Relaxed structures from a DFT study of the aqueous cleavage of the Si-O bond of Si(OH)3-OSiH3 (a cluster model of SiO2) by acid hydrolysis with H3O⁺; 3 further explicit waters

They can include metastable forms and fragments. Learned potentials proposed many of the starting structures.

The reactants' complex (15 H, 8 O and 2 Si atoms, charge +1, singlet), relaxed in B3LYP-D4 in a continuum of water:
25
pbc="F F F"
O -1.288 0.38 -0.658
Si 0.079 -0.292 -1.201
O 1.41 0.649 -0.981
O 0.357 -1.663 -0.34
O -0.101 -0.622 -2.772
Si -1.068 -0.77 -4.101
O -1.393 1.903 1.605
O 0.427 0.508 2.892
O -0.206 -1.895 2.337
O 2.528 0.943 1.519
H -1.313 0.928 0.164
H 1.516 1.452 -1.514
H -0.077 -1.907 1.359
H -1.873 -2.01 -3.992
H -0.191 -0.839 -5.291
H -1.967 0.404 -4.198
H -2.271 1.916 2.021
H -1.163 2.836 1.457
H -0.275 1.087 2.459
H 1.117 -2.221 -0.566
H 1.306 0.671 2.368
H -1.147 -2.087 2.48
H 0.147 -0.472 2.711
H 2.226 0.823 0.587
H 3.221 0.278 1.658

The products' complex (15 H, 8 O and 2 Si atoms, charge +1, singlet), relaxed in B3LYP-D4 in a continuum of water:
25
pbc="F F F"
O 0.351 0.696 1.859
Si 1.568 -0.292 1.361
O 2.434 -0.681 2.685
O 2.536 0.371 0.248
O -1.899 0.688 0.392
Si -3.08 -0.406 0.836
O 1.482 1.996 -1.684
O 0.115 -1.697 -1.975
O -0.761 0.672 -1.944
O 0.83 -1.592 0.679
H 0.553 1.506 2.354
H 0.383 -1.786 -1.029
H 2.171 0.949 -0.467
H -4.007 -0.485 -0.313
H -3.79 0.07 2.047
H -2.475 -1.732 1.11
H 1.393 2.916 -1.386
H 2.003 2.038 -2.504
H 0.071 1.242 -1.872
H -0.574 -2.365 -2.118
H 0.216 -2.123 1.211
H -0.432 -0.316 -2.016
H -1.245 0.732 -1.052
H 3.265 -1.173 2.591
H -1.11 0.773 0.988

An intermediate (15 H, 8 O and 2 Si atoms, charge +1, singlet), relaxed in B3LYP-D4 in a continuum of water:
25
pbc="F F F"
O -0.081 0.452 -1.883
Si -0.55 -0.125 -0.408
O -0.476 -1.754 -0.13
O -1.158 0.848 0.758
O 1.228 0.123 0.11
Si 2.5 0.749 -0.831
O -2.785 -2.218 -2.71
O -2.307 -0.329 -1.032
O 1.745 -0.26 2.513
O 0.235 1.956 2.887
H 1.342 -1.067 2.872
H 0.393 -2.111 0.101
H -0.583 1.253 1.445
H 2.748 -0.135 -1.986
H 2.192 2.131 -1.243
H 3.656 0.732 0.091
H -2.072 -2.878 -2.71
H -0.757 0.626 -2.552
H -2.825 -1.893 -3.625
H -2.501 -1.083 -1.696
H -3.008 -0.328 -0.36
H 1.458 -0.099 1.123
H 1.221 0.495 2.88
H 0.731 2.778 2.743
H -0.347 2.137 3.642

An intermediate (15 H, 8 O and 2 Si atoms, charge +1, singlet), relaxed in B3LYP-D4 in a continuum of water:
25
pbc="F F F"
O 0.394 0.958 -0.537
Si 0.483 -0.274 0.582
O -0.932 -0.733 1.305
O 1.831 -1.227 0.583
O -0.249 -1.494 -0.899
Si -1.662 -2.414 -0.83
O 1.297 -1.665 -2.957
O -0.593 3.42 0.15
O 1.03 0.714 1.889
O -0.086 2.84 2.539
H 1.99 0.835 1.957
H -1.04 -0.483 2.234
H 1.862 -1.963 -0.043
H -2.841 -1.532 -0.723
H -1.598 -3.373 0.291
H -1.698 -3.148 -2.117
H 1.729 -2.533 -3.026
H 0.047 0.719 -1.409
H 0.834 -1.548 -3.802
H -0.215 2.579 -0.212
H -0.042 4.135 -0.205
H 0.331 -1.588 -1.731
H 0.383 1.91 2.328
H -0.901 2.669 3.044
H -0.353 3.196 1.589
